Relaxed structures: Fm-3m CaF2(111) on P3121 AlAsO4(0001)

7 cells of CaF2(111) on 4 of AlAsO4(0001), with [2-31] along [11-20]; the film is strained by −2.3% and −2.3% in the plane and +2.5% along its normal. The learned potential PET-MAD placed the film on the substrate, for up to three pairs of terminations. DFT then relaxed up to 6 Å on each side of the interface, with the rest of the substrate held and the rest of the film rigid, and the same atoms of each slab alone.

The interface (20 Al, 20 As, 42 Ca, 84 F and 80 O atoms), relaxed in r2SCAN+rVV10:
246
Lattice="9.917 0 0 -4.9585 8.5884 0 0 0 50.4" pbc="T T F"
O 3.494 8.471 6.689
O 1.293 5.022 6.969
O -2.058 8.518 6.962
O -1.445 3.901 7.086
O 5.782 4.18 7.131
Al 4.256 1.014 7.168
O 5.675 0.034 7.401
Al -2.66 5.194 7.471
As 0.023 4.566 7.833
As 7.442 0.261 7.868
O 3.868 2.511 8.046
O -3.512 6.684 8.176
As 4.735 3.927 8.458
As -2.834 8.201 8.484
O 7.306 1.677 8.732
O -1.172 5.628 8.66
O 3.72 5.197 8.822
O 1.161 0.906 8.872
O 0.611 3.686 9.191
O 2.937 7.861 9.256
O -1.623 8.152 9.63
O 5.757 3.74 9.74
Al 1.283 2.336 10.035
Al 3.776 6.564 10.03
Al 6.499 2.178 10.162
Al -1.051 6.541 10.161
O 2.931 2.506 10.695
O 0.546 6.844 10.702
O 5.448 6.797 10.684
O 7.91 2.769 10.916
O 5.39 1.583 11.429
O 0.441 1.688 11.438
O -2.026 5.998 11.505
O 2.933 5.977 11.464
As -1.114 1.929 12.024
As 3.845 1.929 12.024
As -3.593 6.223 12.024
As 1.366 6.223 12.024
O 3.237 0.441 12.517
O 8.195 0.441 12.517
O 0.758 4.735 12.517
O 5.716 4.735 12.517
O -1.241 2.978 13.338
O 3.717 2.978 13.338
O -3.72 7.272 13.338
O 1.238 7.272 13.338
Al 2.241 0 13.892
Al 7.199 0 13.892
Al -0.239 4.294 13.892
Al 4.72 4.294 13.892
O 1.238 1.317 14.446
O 6.197 1.317 14.446
O -1.241 5.611 14.446
O 3.717 5.611 14.446
O 0.758 3.853 15.267
O 5.716 3.853 15.267
O -1.722 8.147 15.267
O 3.237 8.147 15.267
As 1.366 2.365 15.76
As 6.324 2.365 15.76
As -1.114 6.66 15.76
As 3.845 6.66 15.76
O 2.958 2.583 16.253
O 7.917 2.583 16.253
O 0.479 6.877 16.253
O 5.437 6.877 16.253
O 0.521 1.73 17.074
O 5.48 1.73 17.074
O -1.958 6.025 17.074
O 3 6.025 17.074
Al -1.12 1.94 17.628
Al 3.838 1.94 17.628
Al -3.6 6.235 17.628
Al 1.359 6.235 17.628
O 3.199 0.414 18.182
O 8.158 0.414 18.182
O 0.72 4.708 18.182
O 5.679 4.708 18.182
O -1.236 3.024 19.003
O 3.722 3.024 19.003
O -3.716 7.318 19.003
O 1.243 7.318 19.003
As 4.761 4.238 19.517
As -0.219 4.271 19.507
As 2.302 8.516 19.525
As -2.734 8.578 19.467
O 1.224 1.202 20.04
O 6.323 1.189 20.098
O 3.747 5.436 20.091
O -1.116 5.547 20.117
O 5.847 3.818 20.73
O -1.692 8.15 20.683
O 0.787 3.826 20.765
O 3.287 8.023 20.793
Al 1.442 2.342 21.358
Al 6.542 2.353 21.382
Al -0.947 6.771 21.384
Al 3.723 6.474 21.503
O 3.156 2.617 21.664
O 8.186 2.5 21.994
O 5.401 6.502 22.043
O 0.592 7.177 22.099
O 5.587 1.964 22.82
O -1.918 6.129 22.774
O 0.691 1.684 22.873
O 2.796 5.901 22.875
As 3.933 1.857 22.957
O 3.303 0.288 23.109
As -1.009 1.808 23.394
O 0.271 4.873 23.437
As 1.231 6.274 23.406
As -3.545 6.397 23.378
O 8.304 0.433 24.012
Al -1.413 4.784 24.047
Al 2.035 0.814 24.31
O 6.526 4.974 24.275
O -3.727 7.748 24.326
O 3.158 2.394 24.358
O -1.252 3.072 24.537
O 1.219 6.952 24.923
F 0.825 1.488 25.369
F -1.276 5.473 25.638
F 2.948 0.246 25.826
F 5.628 2.853 25.941
F 1.987 3.95 26.081
F 4.744 6.558 26.387
Ca 6.994 1.289 26.698
Ca 3.55 2.451 26.741
Ca 6.251 4.864 26.78
Ca 2.662 5.901 26.761
Ca 0.043 3.246 26.878
Ca -0.434 7.289 26.869
Ca -4.096 8.392 26.933
F 9.055 1.086 27.304
F 1.822 7.799 27.37
F 7.778 3.37 27.495
F 4.865 0.834 27.561
F 0.54 5.431 27.648
F -2.63 6.791 27.564
F 4.2 4.375 27.654
F 1.637 1.81 27.772
F 2.863 6.07 29.141
F 7.069 1.196 29.157
F 0.019 3.477 29.207
F 6.357 4.83 29.166
F -0.656 7.29 29.194
F -4.292 8.349 29.185
F 3.59 2.381 29.292
Ca 4.981 0.745 29.997
Ca 1.45 1.91 30.049
Ca 7.804 3.176 29.983
Ca 4.256 4.413 30.027
Ca 0.726 5.61 29.986
Ca -2.801 6.819 30.023
Ca 3.497 8.105 30.026
F 2.84 0.273 30.826
F -0.704 1.508 30.837
F 2.122 4.004 30.831
F -1.39 5.203 30.81
F 1.426 7.669 30.836
F 5.708 2.786 30.85
F 4.954 6.45 30.852
F 4.97 0.713 32.389
F 1.428 1.94 32.389
F 7.803 3.167 32.389
F 4.262 4.394 32.389
F 0.72 5.621 32.389
F -2.822 6.848 32.389
F 3.553 8.075 32.389
Ca 2.845 0.304 33.212
Ca -0.697 1.531 33.212
Ca 5.678 2.757 33.212
Ca 2.136 3.984 33.212
Ca -1.406 5.211 33.212
Ca 4.97 6.438 33.212
Ca 1.428 7.665 33.212
F 7.094 1.122 34.034
F 3.552 2.349 34.034
F 0.01 3.576 34.034
F 6.385 4.803 34.034
F 2.844 6.029 34.034
F -0.698 7.256 34.034
F -4.24 8.483 34.034
F 2.845 0.304 35.601
F -0.697 1.531 35.601
F 5.678 2.758 35.601
F 2.136 3.985 35.601
F -1.405 5.212 35.601
F 4.97 6.439 35.601
F 1.428 7.665 35.601
Ca 7.095 1.122 36.424
Ca 3.553 2.349 36.424
Ca 0.011 3.575 36.424
Ca 6.386 4.802 36.424
Ca 2.845 6.029 36.424
Ca -0.697 7.256 36.424
Ca -4.239 8.483 36.424
F 4.969 0.713 37.246
F 1.427 1.94 37.246
F 7.802 3.167 37.246
F 4.26 4.394 37.246
F 0.718 5.62 37.246
F -2.823 6.847 37.246
F 3.552 8.074 37.246
F 7.093 1.123 38.813
F 3.551 2.35 38.813
F 0.009 3.577 38.813
F 6.385 4.804 38.813
F 2.843 6.031 38.813
F -0.699 7.258 38.813
F -4.241 8.485 38.813
Ca 4.967 0.711 39.642
Ca 1.425 1.938 39.642
Ca 7.801 3.165 39.642
Ca 4.259 4.392 39.642
Ca 0.717 5.619 39.642
Ca -2.825 6.846 39.642
Ca 3.551 8.073 39.642
F 2.843 0.305 40.463
F -0.699 1.532 40.463
F 5.676 2.759 40.463
F 2.134 3.986 40.463
F -1.407 5.213 40.463
F 4.968 6.44 40.463
F 1.426 7.667 40.463
F 4.968 0.717 42.007
F 1.426 1.944 42.007
F 7.801 3.171 42.007
F 4.26 4.398 42.007
F 0.718 5.625 42.007
F -2.824 6.852 42.007
F 3.551 8.079 42.007
Ca 2.841 0.307 42.837
Ca -0.701 1.534 42.837
Ca 5.674 2.761 42.837
Ca 2.132 3.988 42.837
Ca -1.409 5.215 42.837
Ca 4.966 6.442 42.837
Ca 1.424 7.668 42.837
F 7.093 1.125 43.692
F 3.551 2.352 43.692
F 0.009 3.579 43.692
F 6.385 4.806 43.692
F 2.843 6.033 43.692
F -0.699 7.26 43.692
F -4.241 8.486 43.692

The strained slab of Fm-3m CaF2(111) alone (42 Ca and 84 F atoms), relaxed in r2SCAN+rVV10:
126
Lattice="9.917 0 0 -4.9585 8.5884 0 0 0 32" pbc="T T F"
F 2.852 0.304 7.151
F -0.691 1.532 7.151
F 5.685 2.758 7.151
F 2.143 3.985 7.152
F -1.399 5.212 7.152
F 4.977 6.439 7.151
F 1.435 7.666 7.152
Ca 7.101 1.123 7.994
Ca 3.56 2.349 7.994
Ca 0.018 3.576 7.994
Ca 6.393 4.803 7.994
Ca 2.851 6.03 7.994
Ca -0.691 7.257 7.994
Ca -4.232 8.484 7.993
F 4.976 0.714 8.82
F 1.435 1.94 8.82
F 7.81 3.167 8.82
F 4.268 4.394 8.82
F 0.726 5.621 8.82
F -2.816 6.848 8.82
F 3.56 8.075 8.82
F 7.1 1.123 10.363
F 3.558 2.35 10.363
F 0.017 3.577 10.363
F 6.392 4.804 10.363
F 2.85 6.031 10.363
F -0.692 7.258 10.363
F -4.234 8.485 10.364
Ca 4.975 0.714 11.188
Ca 1.433 1.941 11.188
Ca 7.808 3.168 11.188
Ca 4.266 4.395 11.188
Ca 0.725 5.622 11.188
Ca -2.817 6.849 11.188
Ca 3.558 8.076 11.188
F 2.85 0.305 12.01
F -0.692 1.532 12.01
F 5.683 2.759 12.009
F 2.141 3.986 12.01
F -1.401 5.213 12.01
F 4.974 6.44 12.01
F 1.433 7.667 12.01
F 4.973 0.715 13.571
F 1.431 1.942 13.571
F 7.806 3.169 13.571
F 4.264 4.396 13.571
F 0.723 5.622 13.571
F -2.819 6.849 13.571
F 3.556 8.076 13.571
Ca 2.848 0.306 14.394
Ca -0.694 1.532 14.394
Ca 5.681 2.759 14.394
Ca 2.139 3.986 14.394
Ca -1.403 5.213 14.394
Ca 4.973 6.44 14.394
Ca 1.431 7.667 14.394
F 7.097 1.124 15.216
F 3.555 2.351 15.216
F 0.013 3.577 15.216
F 6.388 4.804 15.216
F 2.846 6.031 15.216
F -0.695 7.258 15.216
F -4.237 8.485 15.216
F 2.848 0.306 16.783
F -0.694 1.533 16.783
F 5.681 2.76 16.783
F 2.139 3.986 16.783
F -1.402 5.214 16.783
F 4.973 6.44 16.783
F 1.431 7.667 16.783
Ca 7.098 1.123 17.606
Ca 3.556 2.35 17.606
Ca 0.014 3.577 17.606
Ca 6.389 4.804 17.606
Ca 2.848 6.031 17.606
Ca -0.694 7.258 17.606
Ca -4.236 8.485 17.606
F 4.972 0.715 18.428
F 1.43 1.942 18.428
F 7.805 3.168 18.428
F 4.263 4.395 18.428
F 0.721 5.622 18.428
F -2.821 6.849 18.428
F 3.555 8.076 18.428
F 7.096 1.125 19.995
F 3.554 2.352 19.995
F 0.012 3.579 19.995
F 6.388 4.806 19.995
F 2.846 6.033 19.995
F -0.696 7.26 19.995
F -4.238 8.487 19.995
Ca 4.97 0.713 20.825
Ca 1.428 1.94 20.825
Ca 7.804 3.167 20.825
Ca 4.262 4.394 20.825
Ca 0.72 5.621 20.825
Ca -2.822 6.848 20.825
Ca 3.554 8.075 20.825
F 2.846 0.307 21.645
F -0.696 1.534 21.645
F 5.679 2.761 21.645
F 2.137 3.988 21.645
F -1.404 5.215 21.645
F 4.971 6.441 21.645
F 1.429 7.668 21.645
F 4.971 0.719 23.189
F 1.429 1.946 23.189
F 7.804 3.173 23.189
F 4.262 4.4 23.189
F 0.721 5.627 23.189
F -2.821 6.853 23.189
F 3.554 8.08 23.189
Ca 2.844 0.309 24.019
Ca -0.698 1.536 24.019
Ca 5.677 2.763 24.019
Ca 2.135 3.99 24.019
Ca -1.407 5.216 24.019
Ca 4.969 6.443 24.019
Ca 1.427 7.67 24.019
F 7.096 1.127 24.875
F 3.554 2.354 24.875
F 0.012 3.581 24.875
F 6.388 4.808 24.875
F 2.846 6.035 24.875
F -0.696 7.261 24.875
F -4.238 8.488 24.875
